Relaxed structures: Ag(001) on VN(001) (rock salt structure)

The metal film is strained to fit the substrate, and the learned potential PET-MAD placed it. DFT then relaxed the substrate's upper half and the film's two nearest planes, with the rest of the film rigid.

The substrate's slab alone (44 N and 44 V atoms), relaxed in r2SCAN+rVV10:
88
Lattice="2.894 5.788 0 -11.576 8.682 0 0 0 26.1903" pbc="T T F"
N -2.883 2.893 5.5
N 0.011 2.893 5.5
N -5.777 5.787 5.5
N -2.883 5.787 5.5
N 0.011 5.787 5.5
N -11.565 8.681 5.5
N -8.671 8.681 5.5
N -5.777 8.681 5.5
N -2.883 8.681 5.5
N -8.671 11.575 5.5
N -5.777 11.575 5.5
V -1.433 1.445 5.735
V -4.327 4.339 5.735
V -1.433 4.339 5.735
V 1.461 4.339 5.735
V -7.221 7.233 5.735
V -4.327 7.233 5.735
V -1.433 7.233 5.735
V -10.115 10.127 5.735
V -7.221 10.127 5.735
V -4.327 10.127 5.735
V -7.221 13.021 5.735
V 0 0 7.63
N -1.447 1.447 7.63
V -2.894 2.894 7.63
V 0 2.894 7.63
N -4.341 4.341 7.63
N -1.447 4.341 7.63
N 1.447 4.341 7.63
V -5.788 5.788 7.63
V -2.894 5.788 7.63
V 0 5.788 7.63
N -7.235 7.235 7.63
N -4.341 7.235 7.63
N -1.447 7.235 7.63
V -8.682 8.682 7.63
V -5.788 8.682 7.63
V -2.894 8.682 7.63
N -10.129 10.129 7.63
N -7.235 10.129 7.63
N -4.341 10.129 7.63
V -8.682 11.576 7.63
V -5.788 11.576 7.63
N -7.235 13.023 7.63
N -0.008 0.062 9.697
N -2.882 2.912 9.701
N 0.01 2.904 9.716
N -5.765 5.716 9.697
N 0.021 5.741 9.704
N -2.914 5.817 9.711
N -8.664 8.648 9.714
N -5.795 8.747 9.697
N -2.907 8.653 9.714
N -8.674 11.537 9.699
N -5.782 11.608 9.715
V -1.503 1.462 9.799
V -4.324 4.289 9.833
V 1.551 4.334 9.791
V -1.47 4.367 9.829
V -7.115 7.223 9.774
V -4.462 7.242 9.768
V -1.386 7.226 9.798
V -10.101 10.114 9.834
V -7.238 10.147 9.836
V -4.341 10.14 9.842
V -7.316 13.035 9.797
V 0.012 2.876 11.628
V -2.869 2.956 11.64
V -5.847 5.724 11.63
V -2.799 5.742 11.619
V -0.101 5.791 11.625
V -11.496 8.703 11.625
V -8.759 8.738 11.624
V -5.742 8.743 11.633
V -2.901 8.725 11.63
V -8.704 11.506 11.64
V -5.732 11.52 11.628
N -1.465 1.428 11.836
N 1.47 4.361 11.814
N -4.343 7.216 11.778
N -7.23 7.253 11.802
N -7.216 12.99 11.845
N -1.41 4.304 11.944
N -4.322 4.369 11.902
N -1.46 7.277 11.877
N -7.236 10.117 11.909
N -4.331 10.111 11.975
N -10.15 10.157 11.96

The substrate's slab alone (44 N and 44 V atoms), relaxed in r2SCAN+rVV10:
88
Lattice="2.894 5.788 0 -11.576 8.682 0 0 0 26.1903" pbc="T T F"
N -2.883 2.893 5.5
N 0.011 2.893 5.5
N -5.777 5.787 5.5
N -2.883 5.787 5.5
N 0.011 5.787 5.5
N -11.565 8.681 5.5
N -8.671 8.681 5.5
N -5.777 8.681 5.5
N -2.883 8.681 5.5
N -8.671 11.575 5.5
N -5.777 11.575 5.5
V -1.433 1.445 5.735
V -4.327 4.339 5.735
V -1.433 4.339 5.735
V 1.461 4.339 5.735
V -7.221 7.233 5.735
V -4.327 7.233 5.735
V -1.433 7.233 5.735
V -10.115 10.127 5.735
V -7.221 10.127 5.735
V -4.327 10.127 5.735
V -7.221 13.021 5.735
V 0 0 7.63
N -1.447 1.447 7.63
V -2.894 2.894 7.63
V 0 2.894 7.63
N -4.341 4.341 7.63
N -1.447 4.341 7.63
N 1.447 4.341 7.63
V -5.788 5.788 7.63
V -2.894 5.788 7.63
V 0 5.788 7.63
N -7.235 7.235 7.63
N -4.341 7.235 7.63
N -1.447 7.235 7.63
V -8.682 8.682 7.63
V -5.788 8.682 7.63
V -2.894 8.682 7.63
N -10.129 10.129 7.63
N -7.235 10.129 7.63
N -4.341 10.129 7.63
V -8.682 11.576 7.63
V -5.788 11.576 7.63
N -7.235 13.023 7.63
N -2.903 2.894 9.713
N -0.009 2.894 9.713
N -5.797 5.789 9.713
N -2.903 5.788 9.713
N -0.009 5.788 9.713
N 2.885 5.788 9.713
N -8.69 8.682 9.713
N -5.795 8.682 9.713
N -2.902 8.682 9.713
N -8.691 11.576 9.713
N -5.797 11.577 9.713
V -1.458 1.445 9.803
V -4.353 4.342 9.803
V -1.459 4.342 9.803
V 1.436 4.342 9.804
V -7.244 7.236 9.804
V -4.35 7.234 9.803
V -1.458 7.233 9.803
V -10.14 10.127 9.802
V -7.246 10.129 9.802
V -4.352 10.13 9.802
V -7.245 13.024 9.804
V -2.872 2.895 11.636
V 0.025 2.895 11.636
V -5.768 5.79 11.636
V -2.882 5.788 11.636
V 0.01 5.789 11.636
V -11.57 8.682 11.636
V -8.675 8.681 11.636
V -5.778 8.681 11.636
V -2.878 8.682 11.636
V -8.655 11.578 11.636
V -5.765 11.577 11.636
N -1.438 1.448 11.887
N -4.331 4.341 11.888
N -1.437 4.341 11.888
N 1.456 4.341 11.888
N -7.226 7.235 11.888
N -4.332 7.236 11.889
N -1.438 7.235 11.887
N -10.12 10.13 11.886
N -7.225 10.129 11.887
N -4.331 10.129 11.886
N -7.226 13.024 11.889

The strained film alone (44 Ag atoms), relaxed in r2SCAN+rVV10:
44
Lattice="2.894 5.788 0 -11.576 8.682 0 0 0 26.1903" pbc="T T F"
Ag -5.817 7.525 14.15
Ag -0.292 1.211 14.15
Ag -2.134 3.315 14.15
Ag 0.234 5.157 14.15
Ag -3.975 5.42 14.15
Ag -1.607 7.262 14.15
Ag -10.026 7.788 14.15
Ag -3.449 9.367 14.15
Ag -7.659 9.63 14.15
Ag -5.291 11.471 14.15
Ag -9.5 11.734 14.15
Ag -0.028 3.184 16.147
Ag -4.237 3.447 16.147
Ag 2.34 5.026 16.147
Ag -1.87 5.289 16.147
Ag -6.079 5.552 16.147
Ag 0.498 7.131 16.147
Ag -3.711 7.394 16.147
Ag -7.921 7.657 16.147
Ag -5.553 9.499 16.147
Ag -9.762 9.762 16.147
Ag -7.395 11.603 16.147
Ag -0.289 1.213 18.175
Ag -2.131 3.318 18.175
Ag 0.237 5.159 18.175
Ag -3.973 5.423 18.175
Ag -1.605 7.264 18.175
Ag -5.814 7.527 18.175
Ag -10.024 7.79 18.175
Ag -3.446 9.369 18.175
Ag -7.656 9.632 18.175
Ag -5.288 11.474 18.175
Ag -9.497 11.737 18.175
Ag -0.026 3.186 20.212
Ag -4.236 3.449 20.212
Ag 2.342 5.028 20.212
Ag -1.868 5.291 20.212
Ag -6.077 5.554 20.212
Ag 0.5 7.133 20.212
Ag -3.709 7.396 20.212
Ag -7.919 7.659 20.212
Ag -5.551 9.5 20.212
Ag -9.761 9.764 20.212
Ag -7.393 11.605 20.212
